Relaxed structures: In0.75Ga0.25As/In0.75Al0.0625Ga0.1875As on In0.75Al0.25As(001)

Each layer is strained to the substrate's lattice, and an alloy is one quasirandom cell.

Bulk In0.75Al0.0625Ga0.1875As, strained in its (001) plane (1 Al, 16 As, 3 Ga and 12 In atoms), relaxed in r2SCAN+rVV10:
32
Lattice="8.4584 0 0 0 8.4584 0 0 0 11.952" pbc="T T T"
Al 4.284 4.247 0.774
In 8.404 4.248 0.777
In 4.285 8.439 0.769
In 8.395 8.436 0.773
As 2.215 4.243 2.122
As 2.111 8.452 2.211
As 6.248 4.23 2.321
As 6.339 0.002 2.408
In 2.129 2.139 3.706
Ga 6.326 2.132 3.722
In 2.128 6.324 3.702
Ga 6.325 6.329 3.713
As 8.35 2.125 5.142
As 4.325 6.345 5.139
As 8.359 6.333 5.113
As 4.335 2.115 5.169
In 4.287 4.248 6.696
In 8.401 4.247 6.692
In 4.283 8.44 6.703
In 8.398 8.44 6.697
As 2.121 0 8.187
As 2.115 4.229 8.159
As 6.344 4.327 8.309
As 6.331 8.357 8.336
In 2.142 2.131 9.731
In 6.325 2.128 9.744
In 2.138 6.327 9.731
Ga 6.329 6.324 9.75
As 8.357 6.341 11.145
As 8.456 2.113 11.231
As 4.339 6.244 11.235
As 4.243 2.215 11.323

A superlattice of the two layers (2 Al, 48 As, 10 Ga and 36 In atoms), relaxed in r2SCAN:
96
Lattice="8.4584 0 0 0 8.4584 0 0 0 35.8566" pbc="T T T"
In 4.26 0.003 0.674
In 8.421 0.003 0.669
Ga 4.269 4.231 0.691
In 8.428 4.23 0.723
As 2.236 4.243 2.112
As 6.331 0.001 2.245
As 6.228 4.231 2.179
As 2.123 8.446 2.18
In 2.183 2.131 3.691
In 6.283 2.131 3.745
In 2.185 6.329 3.742
In 6.285 6.329 3.753
As 0.016 2.126 5.158
As 8.457 6.336 5.203
As 4.22 2.115 5.369
As 4.246 6.347 5.412
Ga 4.242 0.025 6.743
In 8.441 0.024 6.718
Ga 4.243 4.209 6.736
In 8.442 4.21 6.715
As 2.218 0.002 8.132
As 2.209 4.229 8.11
As 6.236 0.1 8.212
As 6.249 4.137 8.19
In 2.164 2.128 9.661
Ga 6.282 2.133 9.654
In 2.177 6.332 9.659
In 6.289 6.335 9.658
As 8.356 2.104 11.025
As 0.006 6.362 11.118
As 4.323 2.203 11.179
As 4.232 6.253 11.274
Ga 4.251 4.206 12.643
In 8.45 4.208 12.601
In 4.245 0.022 12.672
In 8.443 0.028 12.656
As 2.212 4.2 14.053
As 6.258 4.225 14.068
As 2.123 0.019 14.2
As 6.338 0 14.219
In 2.162 2.159 15.715
In 6.309 2.162 15.682
In 2.162 6.292 15.671
In 6.31 6.292 15.681
As 8.446 2.14 17.179
As 8.458 6.314 17.169
As 4.257 2.224 17.312
As 4.244 6.229 17.301
In 8.42 4.227 18.745
In 4.267 8.456 18.731
In 8.412 8.456 18.687
Al 4.264 4.227 18.753
As 2.212 4.214 20.111
As 2.099 0.011 20.174
As 6.25 4.226 20.27
As 6.351 8.457 20.333
In 2.124 6.326 21.648
In 2.126 2.129 21.699
Ga 6.329 2.124 21.669
Ga 6.329 6.33 21.655
As 4.347 2.11 23.131
As 8.339 2.122 23.11
As 4.326 6.346 23.084
As 8.357 6.333 23.063
In 8.397 4.25 24.649
In 4.29 4.251 24.651
In 4.287 8.434 24.658
In 8.395 8.434 24.653
As 2.121 0 26.137
As 2.114 4.229 26.116
As 6.345 4.329 26.271
As 6.331 8.354 26.291
In 2.138 2.126 27.688
In 6.33 2.122 27.7
In 2.133 6.332 27.687
Ga 6.33 6.329 27.708
As 8.353 6.356 29.108
As 8.455 2.096 29.2
As 4.339 6.25 29.181
As 4.244 2.21 29.273
Al 4.284 4.25 30.659
In 8.398 4.251 30.668
In 4.282 8.437 30.677
In 8.386 8.432 30.725
As 2.215 4.261 31.99
As 2.125 8.44 32.142
As 6.241 4.233 32.206
As 6.307 -0.001 32.353
In 2.147 2.17 33.574
Ga 6.303 2.162 33.636
In 2.147 6.299 33.623
Ga 6.301 6.3 33.638
As 8.372 2.144 34.99
As 8.359 6.319 35.002
As 4.309 2.222 35.099
As 4.321 6.24 35.112
